Relaxed structures from a DFT study of F on O's site next to a vacancy of O in Al2O3 (C2/m)

They can include metastable forms and reference structures, such as a clean host or a free molecule. Learned potentials proposed many of the starting structures, and made any amorphous part.

A periodic cell (Al76FO112, charge +1), relaxed in HSE06:
189
Lattice="1.3653 11.6324 -5.4461 -10.4372 5.8162 -5.4461 3.1706 7.2702 10.8922" pbc="T T T"
Al -8.409 17.451 -9.287
O -8.026 11.635 -7.573
O -8.026 14.549 -7.576
O -8.023 17.472 -7.577
Al -5.201 13.084 -7.054
Al -5.207 15.996 -7.056
O -4.263 11.631 -6.764
O -4.267 14.543 -6.761
Al -2.435 14.521 -6.462
Al -8.325 10.178 -6.442
Al -8.327 13.093 -6.444
Al -8.33 16.009 -6.447
O -6.496 10.18 -5.807
O -0.592 11.632 -5.815
O -6.5 13.088 -5.813
O -6.504 16.002 -5.815
O -6.504 18.923 -5.817
O -8.492 8.736 -5.073
O -2.577 10.181 -5.083
O -8.487 11.631 -5.076
O -2.577 13.095 -5.084
O -8.492 14.539 -5.08
O -2.559 16.016 -5.05
Al -0.746 10.178 -4.456
Al -6.649 11.634 -4.452
Al -6.66 14.54 -4.452
Al -6.659 17.449 -4.454
Al -6.651 5.817 -4.448
Al -6.651 8.725 -4.449
Al -0.75 13.063 -4.449
Al -6.632 20.35 -4.439
O -4.808 8.725 -4.115
O 1.093 10.181 -4.129
O -4.81 11.636 -4.126
O 1.09 13.09 -4.133
O -4.816 14.541 -4.129
O -4.815 17.453 -4.13
Al -3.869 7.272 -3.828
Al -3.872 10.183 -3.842
Al -3.874 13.09 -3.838
Al -3.89 15.993 -3.833
O -6.968 4.364 -3.314
O -6.973 7.276 -3.311
O -1.061 8.728 -3.327
O -6.961 10.181 -3.309
O -1.061 11.634 -3.316
O -6.973 13.084 -3.314
O -1.04 14.553 -3.343
O -6.971 15.996 -3.32
O -6.968 18.905 -3.319
O -6.952 21.811 -3.323
O -3.476 4.366 -2.113
O -3.466 7.266 -2.114
O -3.475 10.188 -2.134
O -3.465 13.096 -2.135
O -3.457 16.007 -2.136
O -3.457 18.895 -2.132
Al -0.662 5.824 -1.611
Al -6.568 7.271 -1.608
Al -0.64 8.754 -1.634
Al -6.518 10.182 -1.616
Al -0.659 11.686 -1.609
Al -6.554 13.091 -1.611
Al -0.641 14.669 -1.616
Al -6.566 15.995 -1.613
Al -6.565 18.9 -1.609
Al -6.558 21.807 -1.611
Al -0.551 17.26 -1.43
O 0.26 4.364 -1.307
O -5.634 5.817 -1.31
O 0.261 7.283 -1.311
O -5.614 8.714 -1.316
O 0.271 10.216 -1.325
O -5.61 11.643 -1.32
O 0.259 13.158 -1.326
O -5.621 14.546 -1.328
O -5.627 17.448 -1.327
O -5.623 20.351 -1.327
Al -3.803 5.818 -0.985
Al -3.785 8.742 -1.012
Al -3.773 11.648 -0.998
Al 2.092 13.098 -0.993
Al -3.776 14.546 -0.997
Al -3.786 17.451 -0.99
Al -3.782 20.353 -0.992
O -1.953 2.898 -0.401
O -1.946 8.738 -0.392
O -7.813 10.18 -0.367
O -1.952 11.642 -0.364
O -7.861 13.069 -0.374
O -1.957 14.547 -0.359
O -1.944 5.816 -0.313
O -1.96 17.45 -0.339
O -3.915 7.25 0.396
O -3.933 10.172 0.365
O 1.949 11.648 0.363
O -3.938 13.09 0.365
O 1.954 14.574 0.354
O -3.952 15.996 0.367
O -3.949 18.9 0.367
O -3.942 21.806 0.365
Al -2.091 4.265 0.883
Al -2.08 7.365 0.893
Al -2.111 10.206 1
Al -7.987 11.638 1.006
Al -2.108 13.098 0.992
Al -2.132 15.993 1.005
Al -2.117 18.901 1.002
O -0.31 4.378 1.343
O -0.294 7.257 1.335
O -6.163 8.725 1.32
O -0.275 10.175 1.317
O -6.159 11.633 1.323
O -0.268 13.087 1.319
O -6.178 14.535 1.318
O -0.261 16.003 1.258
O -6.184 17.448 1.321
O -0.267 18.895 1.315
O -6.178 20.357 1.321
Al 0.646 2.914 1.604
Al 0.665 5.814 1.605
Al -5.242 7.271 1.616
Al 0.656 8.722 1.61
Al -5.225 10.179 1.614
Al 0.659 11.631 1.612
Al -5.227 13.09 1.612
Al 0.658 14.543 1.605
Al -5.248 15.994 1.608
Al 0.67 17.449 1.621
Al -5.245 18.901 1.609
Al -5.239 21.811 1.604
O -2.41 8.708 2.112
O -2.422 11.637 2.133
O -2.417 14.544 2.137
O -2.426 17.446 2.14
O -2.424 20.357 2.132
F -2.421 5.828 2.192
O 1.007 2.949 3.322
O 1.019 5.782 3.324
O 1.045 8.702 3.315
O -4.828 10.173 3.319
O 1.05 11.621 3.319
O -4.832 13.086 3.318
O 1.051 14.54 3.311
O -4.853 15.996 3.318
O 1.062 17.44 3.319
O 1.056 20.348 3.31
Al -2.034 8.668 3.83
Al -2.025 11.61 3.842
Al -2.026 14.532 3.845
Al -2.027 17.445 3.844
O -1.105 7.193 4.108
O -1.104 10.138 4.119
O -6.989 11.629 4.12
O -1.097 13.072 4.133
O -6.991 14.534 4.119
O -1.09 15.99 4.126
Al 0.737 10.167 4.449
Al 0.741 13.08 4.45
Al 0.746 18.895 4.45
Al 0.867 4.36 4.484
Al 0.742 7.264 4.454
Al -5.147 11.63 4.451
Al -5.151 14.537 4.451
Al 0.749 15.988 4.456
O -3.318 8.711 5.083
O 2.572 10.167 5.071
O -3.319 11.629 5.086
O 2.574 13.082 5.077
O -3.324 14.547 5.087
O 2.58 15.99 5.074
O 0.587 5.788 5.797
O 0.584 8.705 5.804
O 0.585 11.625 5.813
O -5.309 13.088 5.811
O 0.59 14.539 5.814
Al 2.422 8.72 6.43
Al -3.478 10.178 6.44
Al 2.415 11.631 6.433
Al 2.421 14.539 6.436
O -1.637 10.182 6.775
O -1.64 13.091 6.782
Al -0.708 8.723 7.051
Al -0.703 11.636 7.064
O 2.104 7.265 7.57
O 2.104 10.173 7.561
O 2.102 13.085 7.579
Al 2.51 7.264 9.279
Al 2.525 10.17 9.254

A periodic cell (Al76FO112, net moment 1 μB), relaxed in HSE06:
189
Lattice="1.3653 11.6324 -5.4461 -10.4372 5.8162 -5.4461 3.1706 7.2702 10.8922" pbc="T T T"
Al -8.408 14.544 -9.286
Al -8.411 17.453 -9.282
O -8.023 11.641 -7.574
O -8.026 14.557 -7.575
O -8.037 17.479 -7.571
Al -5.199 13.082 -7.06
Al -5.204 15.995 -7.059
O -4.266 11.627 -6.767
O -4.265 14.542 -6.77
Al -2.43 14.525 -6.466
Al -8.323 10.185 -6.437
Al -8.326 13.099 -6.444
Al -8.336 16.019 -6.442
O -6.496 10.18 -5.807
O -0.59 11.628 -5.818
O -6.497 13.092 -5.82
O -6.502 16.003 -5.819
O -6.504 18.909 -5.812
O -8.491 8.736 -5.07
O -2.58 10.176 -5.081
O -8.483 11.636 -5.081
O -2.584 13.08 -5.104
O -8.488 14.545 -5.081
O -2.565 16.018 -5.064
Al -0.749 10.175 -4.453
Al -6.648 11.636 -4.451
Al -0.747 13.052 -4.469
Al -6.652 14.546 -4.457
Al -6.658 17.459 -4.458
Al -6.652 5.815 -4.449
Al -6.655 8.726 -4.445
Al -6.651 20.359 -4.445
O -4.811 8.725 -4.121
O 1.093 10.181 -4.128
O -4.807 11.636 -4.131
O 1.094 13.088 -4.142
O -4.807 14.54 -4.141
O -4.81 17.452 -4.136
Al -3.875 7.272 -3.834
Al -3.877 10.181 -3.839
Al -3.868 13.089 -3.843
Al -3.886 15.994 -3.834
O -1.07 14.504 -3.402
O -6.966 4.36 -3.317
O -6.968 7.27 -3.314
O -1.061 8.726 -3.325
O -6.957 10.181 -3.316
O -1.063 11.628 -3.321
O -6.953 13.094 -3.325
O -6.959 16 -3.322
O -6.957 18.902 -3.312
O -6.953 21.811 -3.307
O -3.484 4.367 -2.126
O -3.478 7.271 -2.123
O -3.483 10.182 -2.132
O -3.478 13.087 -2.134
O -3.493 15.993 -2.131
O -3.455 18.893 -2.137
Al -0.741 14.705 -1.662
Al -0.655 5.829 -1.618
Al -6.579 7.271 -1.607
Al -0.646 8.762 -1.628
Al -6.569 10.182 -1.608
Al -0.664 11.706 -1.611
Al -6.564 13.089 -1.615
Al -6.553 15.999 -1.614
Al -6.553 18.899 -1.607
Al -6.554 21.806 -1.604
Al -0.457 17.13 -1.353
O 0.267 4.371 -1.308
O -5.635 5.819 -1.319
O 0.265 7.292 -1.32
O -5.635 8.722 -1.319
O 0.263 10.227 -1.325
O -5.631 11.632 -1.323
O 0.229 13.197 -1.343
O -5.627 14.541 -1.325
O -5.616 17.45 -1.318
O -5.617 20.352 -1.319
Al -3.801 5.819 -0.994
Al -3.8 8.737 -1.008
Al -3.791 11.639 -0.995
Al 2.072 13.125 -0.993
Al -3.792 14.537 -0.986
Al -3.757 17.444 -0.993
Al -3.774 20.347 -0.993
O -1.954 2.908 -0.417
O -1.947 5.817 -0.352
O -1.951 8.733 -0.391
O -7.853 10.181 -0.354
O -1.962 11.632 -0.366
O -7.841 13.105 -0.36
O -1.996 14.503 -0.327
O -1.944 17.455 -0.304
O -3.928 7.259 0.377
O -3.943 10.166 0.365
O 1.942 11.643 0.365
O -3.963 13.069 0.37
O 1.962 14.535 0.383
O -3.955 15.997 0.372
O -3.945 18.903 0.365
O -3.94 21.806 0.367
Al -2.098 4.28 0.904
Al -2.081 7.342 0.902
Al -2.115 10.194 0.996
Al -7.997 11.644 1.016
Al -2.122 13.091 0.991
Al -2.137 15.989 1.006
Al -2.109 18.886 0.998
O -0.28 7.261 1.318
O -6.171 8.725 1.321
O -0.277 10.171 1.316
O -6.167 11.63 1.331
O -0.282 13.079 1.325
O -6.169 14.547 1.325
O -0.266 16.003 1.277
O -6.179 17.455 1.325
O -0.267 18.899 1.324
O -6.175 20.36 1.321
O -0.302 4.383 1.358
Al 0.647 2.914 1.618
Al 0.68 5.823 1.621
Al -5.244 7.272 1.611
Al 0.66 8.722 1.612
Al -5.234 10.176 1.614
Al 0.652 11.629 1.611
Al -5.242 13.09 1.618
Al 0.649 14.535 1.598
Al -5.241 16.002 1.614
Al 0.68 17.452 1.614
Al -5.237 18.906 1.607
F -2.396 5.863 2.079
O -2.411 8.702 2.109
O -2.429 11.626 2.132
O -2.431 14.538 2.147
O -2.424 20.353 2.127
O -2.439 17.441 2.153
O 1.053 2.936 3.318
O 1.145 5.839 3.307
O 1.052 8.712 3.315
O -4.833 10.173 3.319
O 1.045 11.62 3.317
O -4.841 13.087 3.324
O 1.041 14.536 3.31
O -4.852 16.001 3.324
O 1.056 17.439 3.321
O 1.058 20.348 3.304
Al -2.024 8.627 3.826
Al -2.025 11.592 3.838
Al -2.026 14.523 3.847
Al -2.028 17.439 3.848
O -1.091 7.159 4.098
O -1.107 10.12 4.116
O -6.987 11.629 4.132
O -1.101 13.061 4.133
O -6.986 14.545 4.129
O -1.093 15.983 4.132
Al 0.738 10.164 4.448
Al 0.741 13.078 4.445
Al 0.743 18.896 4.445
Al 0.766 4.395 4.465
Al 0.754 7.261 4.457
Al -5.146 11.628 4.453
Al -5.151 14.542 4.457
Al 0.746 15.986 4.452
O -3.314 8.709 5.078
O 2.58 10.182 5.069
O -3.319 11.626 5.083
O 2.577 13.085 5.073
O -3.326 14.543 5.087
O 2.58 15.988 5.077
O 0.59 8.726 5.805
O 0.586 11.629 5.81
O -5.308 13.085 5.816
O 0.589 14.537 5.813
O 0.644 5.873 5.865
Al 2.431 8.725 6.429
Al -3.475 10.17 6.435
Al 2.421 11.634 6.426
Al 2.422 14.539 6.435
O -1.637 10.181 6.769
O -1.641 13.09 6.773
Al -0.704 8.723 7.045
Al -0.705 11.636 7.055
O 2.135 7.287 7.588
O 2.113 10.182 7.559
O 2.107 13.088 7.573
Al 2.523 7.271 9.289
Al 2.529 10.179 9.253

A periodic cell (Al76FO112, charge -1), relaxed in HSE06:
189
Lattice="1.3653 11.6324 -5.4461 -10.4372 5.8162 -5.4461 3.1706 7.2702 10.8922" pbc="T T T"
Al -8.409 14.547 -9.273
Al -8.393 17.476 -9.276
O -8.024 11.627 -7.564
O -8.013 14.529 -7.567
O -7.992 17.431 -7.568
Al -5.203 13.085 -7.063
Al -5.195 15.989 -7.057
O -4.264 11.632 -6.78
O -4.256 14.537 -6.762
Al -8.336 10.185 -6.411
Al -8.341 13.069 -6.416
Al -2.413 14.541 -6.412
Al -8.317 15.983 -6.435
O -6.492 10.181 -5.822
O -0.584 11.632 -5.815
O -6.497 13.084 -5.816
O -6.487 15.981 -5.81
O -6.473 18.885 -5.798
O -8.446 8.684 -5.106
O -2.584 10.183 -5.087
O -8.517 11.636 -5.081
O -2.579 13.074 -5.085
O -8.49 14.528 -5.074
O -2.567 16.007 -5.026
Al -6.64 5.808 -4.46
Al -6.647 8.716 -4.464
Al -0.741 10.166 -4.459
Al -6.691 11.632 -4.451
Al -0.712 13.04 -4.452
Al -6.656 14.532 -4.452
Al -6.639 17.449 -4.444
Al -6.643 20.356 -4.439
O -4.809 8.723 -4.141
O 1.106 10.192 -4.125
O -4.825 11.637 -4.138
O 1.128 13.122 -4.119
O -4.813 14.535 -4.131
O -4.799 17.457 -4.131
Al -3.89 10.186 -3.854
Al -3.879 7.269 -3.846
Al -3.879 13.081 -3.842
Al -3.898 15.993 -3.827
O -6.953 4.354 -3.32
O -6.943 7.256 -3.324
O -1.061 8.722 -3.327
O -6.957 10.169 -3.33
O -1.045 11.597 -3.321
O -6.961 13.09 -3.318
O -1.069 14.384 -3.275
O -6.95 15.992 -3.315
O -6.937 18.899 -3.299
O -6.961 21.819 -3.315
O -3.464 4.366 -2.1
O -3.485 7.283 -2.145
O -9.339 8.681 -2.101
O -3.491 10.194 -2.148
O -3.497 13.087 -2.131
O -3.502 15.997 -2.127
O -3.675 18.942 -2.088
Al -0.669 2.915 -1.586
Al -0.696 5.836 -1.582
Al -6.563 7.266 -1.614
Al -0.655 8.735 -1.629
Al -6.583 10.181 -1.623
Al -0.65 11.63 -1.616
Al -6.578 13.085 -1.613
Al -0.635 14.522 -1.585
Al -6.578 15.987 -1.602
Al -6.542 18.905 -1.592
Al -6.581 21.831 -1.61
O 0.236 4.381 -1.26
O -5.623 5.81 -1.321
O 0.26 7.281 -1.321
O -5.645 8.733 -1.343
O 0.283 10.178 -1.327
O -5.645 11.632 -1.327
O 0.294 13.061 -1.294
O -5.64 14.535 -1.316
O -5.653 17.429 -1.282
O -5.668 20.389 -1.277
O 0.317 15.932 -1.202
Al -3.785 5.838 -0.979
Al -3.814 8.747 -1.021
Al -3.805 11.641 -1
Al 2.132 13.069 -0.985
Al -3.796 14.542 -0.994
Al -3.796 17.456 -0.982
Al -3.824 20.378 -0.976
O -1.963 8.769 -0.405
O -7.855 10.179 -0.36
O -1.953 11.647 -0.378
O -7.871 13.082 -0.373
O -1.96 14.53 -0.367
O -1.946 17.428 -0.421
O -1.945 2.915 -0.318
O -1.993 5.905 -0.338
O -3.985 7.343 0.319
O -3.953 10.215 0.348
O 1.975 11.623 0.376
O -3.95 13.094 0.365
O 1.986 14.514 0.399
O -3.95 15.992 0.368
O -3.948 18.901 0.392
O -3.944 21.811 0.371
Al -2.128 7.396 0.922
Al -2.095 10.247 0.971
Al -8.022 11.638 0.989
Al -2.108 13.112 0.992
Al -2.099 16.01 0.961
Al -2.1 18.891 0.952
Al -2.126 4.281 1.167
O -0.329 7.208 1.325
O -6.174 8.746 1.311
O -0.248 10.164 1.301
O -6.18 11.647 1.32
O -0.262 13.079 1.328
O -6.183 14.549 1.319
O -6.188 17.453 1.34
O -0.267 18.907 1.309
O -6.179 20.361 1.336
O -0.272 15.984 1.351
Al 0.683 3.023 1.614
Al 0.477 5.584 1.604
Al -5.243 7.289 1.621
Al 0.638 8.658 1.606
Al -5.238 10.196 1.604
Al 0.675 11.617 1.612
Al -5.244 13.098 1.607
Al 0.673 14.535 1.614
Al -5.244 16.001 1.61
Al 0.657 17.446 1.594
Al -5.244 18.905 1.627
O -2.391 8.856 2.088
O -2.413 11.669 2.125
O -2.423 14.554 2.122
O -2.413 17.451 2.108
O -2.411 20.353 2.116
F -2.993 6.602 2.385
O 1.026 5.782 3.307
O 1.044 8.703 3.312
O -4.859 10.191 3.317
O 1.059 11.618 3.325
O -4.846 13.095 3.314
O 1.067 14.536 3.324
O -4.855 16.008 3.315
O 1.061 17.454 3.309
O 1.073 20.365 3.323
Al -1.998 5.697 3.62
Al -2.029 8.681 3.8
Al -2.017 11.616 3.833
Al -2.015 14.535 3.823
Al -2.034 17.449 3.819
O -1.108 7.208 4.073
O -1.099 10.152 4.131
O -6.997 11.643 4.127
O -1.085 13.077 4.124
O -6.995 14.548 4.124
O -1.093 15.997 4.121
Al 0.717 7.23 4.425
Al 0.744 15.999 4.445
Al 0.744 18.904 4.448
Al 0.767 4.337 4.453
Al 0.736 10.154 4.451
Al -5.154 11.643 4.451
Al 0.753 13.078 4.455
Al -5.147 14.55 4.455
O -3.33 8.713 5.053
O 2.565 10.167 5.088
O -3.317 11.624 5.074
O 2.58 13.084 5.091
O -3.302 14.522 5.068
O 2.569 16.008 5.082
O 0.601 5.817 5.823
O 0.582 8.721 5.812
O 0.591 11.63 5.824
O -5.299 13.078 5.809
O 0.592 14.539 5.811
Al 2.409 8.724 6.437
Al -3.471 10.171 6.432
Al 2.42 14.533 6.443
Al 2.415 11.631 6.453
O -1.632 10.181 6.777
O -1.63 13.076 6.769
Al -0.702 8.723 7.061
Al -0.693 11.629 7.079
O 2.108 7.277 7.575
O 2.104 10.181 7.594
O 2.101 13.086 7.592
Al 2.514 7.281 9.276

A periodic cell (Al76FO112, charge +1), relaxed in DD-r2SCAN (33.2% exact exchange):
189
Lattice="1.3586 11.5454 -5.41 -10.3475 5.7727 -5.41 3.1359 7.2159 10.82" pbc="T T T"
Al -8.329 17.32 -9.225
O -7.949 11.548 -7.523
O -7.949 14.44 -7.526
O -7.946 17.34 -7.526
Al -5.155 12.987 -7.006
Al -5.161 15.876 -7.009
O -4.221 11.544 -6.72
O -4.224 14.435 -6.717
Al -8.25 10.102 -6.398
Al -8.252 12.995 -6.401
Al -2.408 14.412 -6.418
Al -8.255 15.888 -6.403
O -6.436 10.104 -5.766
O -0.58 11.545 -5.774
O -6.44 12.991 -5.771
O -6.444 15.882 -5.774
O -6.444 18.781 -5.776
O -2.552 12.997 -5.052
O -8.418 8.67 -5.041
O -2.553 10.104 -5.05
O -8.414 11.544 -5.045
O -8.419 14.43 -5.048
O -2.534 15.897 -5.017
Al -6.593 5.774 -4.419
Al -6.593 8.66 -4.419
Al -0.736 10.101 -4.426
Al -6.592 11.546 -4.422
Al -0.741 12.966 -4.419
Al -6.603 14.431 -4.422
Al -6.602 17.319 -4.424
Al -6.576 20.198 -4.41
O -4.765 8.66 -4.085
O 1.088 10.104 -4.099
O -4.767 11.549 -4.096
O 1.085 12.992 -4.104
O -4.774 14.432 -4.099
O -4.773 17.322 -4.1
Al -3.831 7.217 -3.801
Al -3.833 10.107 -3.815
Al -3.836 12.992 -3.812
Al -3.853 15.874 -3.807
O -6.911 4.331 -3.291
O -6.917 7.222 -3.288
O -1.053 8.662 -3.303
O -6.906 10.104 -3.286
O -1.053 11.547 -3.293
O -6.917 12.986 -3.291
O -1.033 14.444 -3.32
O -6.915 15.876 -3.297
O -6.912 18.764 -3.296
O -6.897 21.648 -3.3
O -3.44 4.333 -2.099
O -3.431 7.212 -2.099
O -3.439 10.111 -2.119
O -3.43 12.998 -2.121
O -3.419 15.888 -2.122
O -3.42 18.753 -2.119
Al -0.658 5.78 -1.6
Al -6.515 7.216 -1.597
Al -0.636 8.689 -1.621
Al -6.466 10.105 -1.604
Al -0.655 11.598 -1.598
Al -6.5 12.993 -1.6
Al -0.636 14.558 -1.604
Al -6.513 15.876 -1.602
Al -6.513 18.759 -1.598
Al -6.505 21.643 -1.6
Al -0.552 17.136 -1.43
O 0.26 4.331 -1.3
O -5.585 5.773 -1.302
O 0.261 7.228 -1.303
O -5.565 8.649 -1.308
O 0.271 10.139 -1.317
O -5.561 11.556 -1.313
O 0.26 13.059 -1.319
O -5.572 14.438 -1.321
O -5.578 17.317 -1.32
O -5.574 20.199 -1.321
Al -3.769 5.774 -0.977
Al -3.751 8.676 -1.003
Al -3.74 11.561 -0.99
Al 2.078 12.999 -0.986
Al -3.742 14.437 -0.989
Al -3.751 17.321 -0.982
Al -3.748 20.201 -0.984
O -1.935 2.876 -0.395
O -1.928 8.672 -0.385
O -7.748 10.104 -0.362
O -1.934 11.554 -0.358
O -7.794 12.972 -0.369
O -1.937 14.437 -0.354
O -1.926 5.772 -0.308
O -1.941 17.32 -0.336
O 1.937 14.466 0.35
O -3.884 7.196 0.393
O -3.902 10.096 0.361
O 1.932 11.56 0.359
O -3.907 12.992 0.361
O -3.919 15.876 0.362
O -3.917 18.759 0.363
O -3.911 21.643 0.361
Al -2.075 4.234 0.879
Al -2.064 7.308 0.891
Al -2.095 10.129 0.993
Al -7.925 11.55 0.999
Al -2.092 12.999 0.986
Al -2.114 15.873 0.999
Al -2.1 18.76 0.995
O -0.307 4.345 1.335
O -0.292 7.202 1.329
O -6.115 8.661 1.314
O -0.274 10.099 1.311
O -6.11 11.546 1.317
O -0.267 12.99 1.313
O -6.128 14.426 1.311
O -0.261 15.883 1.26
O -6.134 17.317 1.314
O -0.265 18.754 1.308
O -6.129 20.204 1.314
Al 0.644 2.892 1.594
Al 0.664 5.771 1.596
Al -5.198 7.217 1.606
Al 0.654 8.657 1.6
Al -5.18 10.103 1.604
Al 0.656 11.544 1.602
Al -5.182 12.992 1.602
Al 0.656 14.434 1.597
Al -5.202 15.874 1.597
Al 0.668 17.318 1.612
Al -5.2 18.76 1.598
Al -5.194 21.648 1.594
O -2.396 8.643 2.099
O -2.408 11.55 2.119
O -2.403 14.435 2.123
O -2.411 17.316 2.126
O -2.409 20.204 2.119
F -2.405 5.789 2.175
O 1.003 2.926 3.3
O 1.016 5.74 3.302
O 1.04 8.638 3.293
O -4.785 10.097 3.297
O 1.045 11.535 3.297
O -4.789 12.988 3.297
O 1.047 14.431 3.29
O -4.81 15.876 3.296
O 1.057 17.31 3.298
O 1.051 20.196 3.289
Al -2.023 8.605 3.806
Al -2.014 11.524 3.817
Al -2.014 14.423 3.82
Al -2.015 17.314 3.819
O -1.098 7.14 4.078
O -1.097 10.064 4.091
O -6.933 11.542 4.091
O -1.089 12.975 4.104
O -6.936 14.425 4.09
O -1.083 15.87 4.098
Al 0.735 7.21 4.424
Al 0.73 10.091 4.42
Al -5.106 11.543 4.423
Al 0.734 12.982 4.422
Al -5.11 14.428 4.423
Al 0.741 15.868 4.428
Al 0.739 18.754 4.422
Al 0.855 4.328 4.454
O 2.549 10.091 5.04
O 2.551 12.984 5.047
O 2.558 15.871 5.044
O -3.293 8.646 5.053
O -3.294 11.542 5.055
O -3.299 14.438 5.056
O 0.576 5.744 5.757
O 0.574 8.639 5.764
O 0.575 11.538 5.773
O -5.27 12.99 5.771
O 0.58 14.43 5.774
Al 2.396 8.655 6.388
Al -3.455 10.102 6.398
Al 2.39 11.544 6.391
Al 2.396 14.43 6.394
O -1.629 10.105 6.733
O -1.632 12.993 6.74
Al -0.704 8.658 7.004
Al -0.699 11.549 7.018
O 2.077 7.21 7.521
O 2.077 10.096 7.512
O 2.075 12.987 7.53
Al 2.48 7.209 9.218
Al 2.495 10.093 9.193

A periodic cell (Al76FO112, net moment 1 μB), relaxed in DD-r2SCAN (33.2% exact exchange):
189
Lattice="1.3586 11.5454 -5.41 -10.3475 5.7727 -5.41 3.1359 7.2159 10.82" pbc="T T T"
Al -8.328 14.434 -9.224
Al -8.331 17.322 -9.22
O -7.947 11.554 -7.524
O -7.95 14.448 -7.525
O -7.959 17.348 -7.521
Al -5.152 12.984 -7.013
Al -5.158 15.875 -7.011
O -4.223 11.54 -6.724
O -4.223 14.433 -6.726
Al -8.248 10.109 -6.394
Al -8.251 13 -6.4
Al -2.402 14.415 -6.421
Al -8.26 15.899 -6.399
O -6.436 10.104 -5.766
O -0.578 11.54 -5.777
O -6.437 12.994 -5.779
O -6.443 15.883 -5.778
O -6.445 18.767 -5.771
O -2.559 12.981 -5.072
O -8.417 8.67 -5.038
O -2.555 10.099 -5.049
O -8.41 11.548 -5.049
O -8.415 14.436 -5.049
O -2.539 15.899 -5.028
Al -6.594 5.77 -4.419
Al -6.597 8.66 -4.416
Al -0.74 10.098 -4.423
Al -6.59 11.549 -4.422
Al -0.738 12.954 -4.439
Al -6.595 14.437 -4.428
Al -6.601 17.328 -4.428
Al -6.595 20.207 -4.416
O -4.768 8.659 -4.091
O 1.087 10.104 -4.098
O -4.764 11.549 -4.102
O 1.088 12.99 -4.113
O -4.765 14.43 -4.112
O -4.769 17.321 -4.106
Al -3.836 7.217 -3.807
Al -3.838 10.104 -3.813
Al -3.829 12.99 -3.817
Al -3.85 15.874 -3.808
O -1.061 14.393 -3.378
O -6.91 4.327 -3.294
O -6.912 7.215 -3.291
O -1.053 8.659 -3.301
O -6.901 10.104 -3.294
O -1.055 11.54 -3.298
O -6.898 12.996 -3.302
O -6.903 15.88 -3.299
O -6.902 18.761 -3.289
O -6.898 21.648 -3.284
O -3.448 4.334 -2.11
O -3.442 7.216 -2.108
O -3.447 10.105 -2.118
O -3.443 12.989 -2.12
O -3.461 15.873 -2.118
O -3.42 18.751 -2.124
Al -0.652 5.785 -1.605
Al -6.526 7.216 -1.596
Al -0.642 8.696 -1.616
Al -6.518 10.105 -1.596
Al -0.66 11.619 -1.6
Al -6.511 12.99 -1.604
Al -0.733 14.596 -1.65
Al -6.501 15.879 -1.602
Al -6.502 18.758 -1.596
Al -6.501 21.643 -1.593
Al -0.464 17.008 -1.365
O 0.267 4.338 -1.301
O -5.586 5.775 -1.311
O 0.265 7.236 -1.312
O -5.586 8.657 -1.311
O 0.264 10.15 -1.318
O -5.583 11.544 -1.315
O 0.231 13.097 -1.335
O -5.579 14.431 -1.317
O -5.568 17.32 -1.311
O -5.569 20.199 -1.312
Al -3.767 5.775 -0.985
Al -3.766 8.671 -1
Al -3.758 11.551 -0.988
Al 2.059 13.026 -0.986
Al -3.758 14.428 -0.979
Al -3.724 17.314 -0.985
Al -3.741 20.194 -0.986
O -1.936 2.885 -0.411
O -1.934 8.668 -0.385
O -1.944 11.544 -0.361
O -7.775 13.006 -0.354
O -1.929 5.773 -0.344
O -7.787 10.104 -0.349
O -1.976 14.394 -0.324
O -1.926 17.326 -0.303
O -3.896 7.204 0.375
O -3.912 10.09 0.361
O 1.925 11.556 0.361
O -3.931 12.972 0.365
O 1.944 14.427 0.378
O -3.922 15.878 0.367
O -3.913 18.762 0.361
O -3.909 21.643 0.362
Al -2.081 4.246 0.9
Al -2.065 7.287 0.899
Al -2.099 10.118 0.989
Al -7.934 11.556 1.008
Al -2.106 12.993 0.984
Al -2.118 15.869 0.999
Al -2.093 18.745 0.99
O -0.301 4.35 1.35
O -0.278 7.206 1.313
O -6.123 8.66 1.314
O -0.276 10.095 1.31
O -6.119 11.543 1.324
O -0.28 12.981 1.319
O -6.12 14.438 1.319
O -0.267 15.883 1.278
O -6.13 17.324 1.319
O -0.265 18.757 1.317
O -6.126 20.207 1.314
Al 0.645 2.891 1.608
Al 0.678 5.779 1.612
Al -5.2 7.218 1.6
Al 0.657 8.656 1.602
Al -5.189 10.1 1.604
Al 0.649 11.542 1.601
Al -5.197 12.991 1.607
Al 0.647 14.427 1.589
Al -5.196 15.882 1.604
Al 0.676 17.321 1.605
Al -5.192 18.764 1.596
F -2.378 5.824 2.072
O -2.397 8.637 2.096
O -2.415 11.54 2.119
O -2.417 14.429 2.133
O -2.425 17.311 2.138
O -2.409 20.2 2.114
O 1.049 2.913 3.296
O 1.139 5.795 3.285
O 1.047 8.647 3.294
O -4.791 10.096 3.297
O 1.04 11.533 3.295
O -4.799 12.989 3.302
O 1.036 14.426 3.289
O -4.809 15.881 3.302
O 1.051 17.308 3.3
O 1.052 20.196 3.282
Al -2.013 8.564 3.802
Al -2.014 11.505 3.813
Al -2.015 14.414 3.822
Al -2.016 17.308 3.821
O -1.085 7.106 4.067
O -1.099 10.044 4.088
O -6.931 11.542 4.103
O -1.093 12.963 4.104
O -6.931 14.435 4.1
O -1.086 15.863 4.103
Al 0.754 4.362 4.435
Al 0.746 7.206 4.428
Al 0.73 10.088 4.42
Al -5.106 11.541 4.425
Al 0.733 12.98 4.418
Al -5.11 14.433 4.428
Al 0.739 15.866 4.423
Al 0.735 18.754 4.416
O -3.289 8.644 5.048
O 2.556 10.105 5.039
O 2.554 12.987 5.043
O 2.557 15.868 5.046
O -3.294 11.538 5.052
O -3.301 14.434 5.056
O 0.632 5.826 5.822
O 0.58 8.659 5.765
O 0.576 11.542 5.77
O -5.27 12.987 5.776
O 0.579 14.427 5.773
Al 2.405 8.659 6.387
Al -3.452 10.094 6.393
Al 2.396 11.546 6.385
Al 2.397 14.43 6.393
O -1.629 10.104 6.727
O -1.633 12.991 6.732
Al -0.7 8.657 6.999
Al -0.701 11.548 7.01
O 2.106 7.231 7.538
O 2.085 10.105 7.511
O 2.079 12.989 7.525
Al 2.492 7.215 9.227
Al 2.498 10.102 9.193
